Relaxed surfaces of MgBe4Se4S (R3m)

Miller indices refer to the conventional cell with roughly a = 3.7 Å, c = 45.7 Å. A slab's termination, or an adsorbate's site, needn't be the most stable one. Unless it was free, the lattice is the bulk crystal's, which may come from another functional.

A (11-20) slab (24 Be, 6 Mg, 6 S and 24 Se atoms), relaxed in r2SCAN+rVV10:
60
Lattice="6.4127 0 0 2.1376 15.2592 0 0 0 23.5759" pbc="T T F"
S 4.32 14.145 6.734
Mg 0.149 0.029 7.145
Se 6.358 2.545 7.084
Se 4.25 5.497 7.141
Se 2.139 8.436 7.138
Se 6.432 11.365 7.098
Be 4.515 12.291 7.505
Be 4.475 3.428 7.656
Be 2.36 6.376 7.689
Be 6.661 9.317 7.677
Mg 5.273 15.122 8.725
Be 7.449 12.125 8.942
S 7.471 14.22 8.873
Se 3.104 2.435 9.026
Be 0.97 3.183 8.966
Be 5.275 6.176 9.005
Be 3.165 9.16 8.985
Se 3.185 11.396 9.01
Se 0.987 5.424 9.067
Se 5.289 8.407 9.081
S 4.272 14.247 10.756
Mg 8.473 15.154 10.85
Se 6.326 2.465 10.852
Be 4.188 3.194 10.896
Se 4.204 5.436 10.864
Be 2.073 6.181 10.901
Se 2.102 8.428 10.861
Be 6.384 9.176 10.907
Se 6.407 11.416 10.861
Be 4.261 12.154 10.865
Se 3.119 2.465 12.724
Be 0.981 3.194 12.68
Se 0.998 5.436 12.712
Be 5.279 6.181 12.675
Se 5.309 8.428 12.715
Be 3.177 9.176 12.669
Se 3.201 11.416 12.715
Be 7.468 12.154 12.711
Mg 5.267 15.154 12.726
S 7.479 14.247 12.82
Se 6.311 2.435 14.55
Se 4.193 5.424 14.509
Se 2.083 8.407 14.495
Be 4.177 3.183 14.61
Be 2.068 6.176 14.571
Be 6.371 9.16 14.591
Se 6.392 11.396 14.565
Be 4.243 12.125 14.634
S 4.265 14.22 14.703
Mg 8.479 15.122 14.851
Be 1.268 3.428 15.92
Be 5.566 6.376 15.887
Be 3.455 9.317 15.899
Be 7.722 12.291 16.071
Mg 3.356 0.029 16.431
Se 1.043 5.497 16.435
Se 5.345 8.436 16.438
Se 3.151 2.545 16.492
Se 3.226 11.365 16.478
S 7.526 14.145 16.842

A (0 1 -1 20) slab (24 Be, 6 Mg, 6 S and 24 Se atoms), relaxed in r2SCAN+rVV10 with the first 20 atoms held:
60
Lattice="3.7024 0 0 0 26.2633 0 0 0 24.0512" pbc="T T F"
S 0 11.909 10.886
Be 1.851 8.084 11.047
Se 0 1.59 11.147
Be 1.851 2.884 11.121
Se 0 6.785 11.066
Mg 1.851 13.359 11.078
Se 0 22.659 11.229
Be 1.851 23.953 11.202
Se 0 17.459 11.302
Be 1.851 18.759 11.285
S 1.851 9.299 12.749
Se 1.851 4.175 12.929
Be 0 5.475 12.91
Mg 0 10.749 12.941
Be 0 0.275 12.984
Se 1.851 25.244 13.01
Be 0 16.15 13.148
Se 1.851 20.049 13.092
Be 0 21.343 13.065
Se 1.851 14.849 13.165
S 0 17.45 6.903
Se 0 6.681 7.348
Se 0 11.956 7.3
Se 0 1.485 7.421
Mg 1.851 18.745 7.383
Se 0 22.538 7.492
Be 1.851 12.99 7.812
Be 1.851 2.495 7.933
Be 1.851 7.696 7.854
Be 1.851 23.556 8.003
Mg 0 16.175 8.938
S 1.851 14.636 9.006
Be 0 10.698 9.134
Be 0 5.476 9.219
Se 1.851 9.389 9.201
Be 0 0.283 9.297
Se 1.851 4.183 9.291
Be 0 21.375 9.423
Se 1.851 25.242 9.36
Se 1.851 20.114 9.5
Se 0 1.561 14.748
S 0 6.61 14.7
Mg 1.851 8.108 14.839
Be 1.851 2.822 14.879
Se 0 17.502 14.944
Se 0 22.694 14.861
Be 1.851 23.983 14.898
Se 0 12.313 15.008
Be 1.851 18.796 14.977
Be 1.851 13.614 15.062
Be 0 26.217 16.202
Mg 0 4.905 16.335
Be 0 21.051 16.272
Be 0 10.635 16.368
Be 0 15.863 16.357
Se 1.851 25.229 16.746
S 1.851 3.614 16.792
Se 1.851 20.058 16.814
Se 1.851 9.638 16.893
Se 1.851 14.867 16.898

A (11-23) slab (24 Be, 6 Mg, 6 S and 24 Se atoms), relaxed in r2SCAN+rVV10 with the first 24 atoms held:
60
Lattice="6.4127 0 0 -1.0688 15.3711 0 0 0 25.0374" pbc="T T F"
S 1.069 13.894 10.406
Mg 5.344 14.886 10.527
Se 0 2.061 10.835
Be 4.275 2.797 10.925
Se 4.275 5.001 11.192
Be 2.138 5.725 11.28
Se 2.138 7.931 11.548
Be 0 8.656 11.636
Se 0 10.861 11.903
Be 4.275 11.596 11.992
S 4.275 13.671 12.244
Mg 2.138 14.663 12.364
Se 3.206 1.838 12.673
Be 1.069 2.574 12.762
Se 1.069 4.778 13.03
Be 5.344 5.502 13.118
Se 5.344 7.708 13.385
Be 3.206 8.433 13.473
Se 3.206 10.638 13.741
Be 1.069 11.373 13.83
S 1.069 13.448 14.082
Mg 5.344 14.44 14.202
Se 0 1.615 14.511
Be 4.275 2.351 14.6
Se 0.017 2.425 7.171
Se 4.323 5.483 7.507
Be 4.665 3.346 7.751
Se 2.2 8.4 7.855
Be 2.434 6.271 8.139
Se 0.079 11.314 8.202
S 4.427 14.114 8.372
Be 0.315 9.208 8.488
Mg 2.328 15.11 8.707
Be 4.591 12.185 8.771
Se 3.186 2.254 9.022
Be 1.012 2.951 8.954
Se 1.063 5.186 9.414
Be 5.355 5.923 9.397
Se 5.338 8.132 9.764
Be 3.215 8.881 9.759
Se 3.215 11.084 10.101
Be 1.077 11.836 10.109
Se 4.254 4.554 14.846
Be 2.113 5.248 14.962
Se 2.138 7.494 15.216
Be -0.013 8.179 15.325
Be 4.204 11.258 15.538
Se 0.032 10.437 15.618
Be 1.38 2.375 15.997
S 4.188 13.282 16.041
Be 5.649 5.264 16.32
Mg 1.915 14.238 16.259
Se 3.238 1.405 16.401
Be 3.593 8.16 16.651
Se 1.128 4.369 16.768
Se 5.448 7.259 17.131
Be 1.49 11.162 17.138
Se 3.396 10.197 17.452
Mg 5.297 12.108 17.755
S 1.093 12.787 18.183
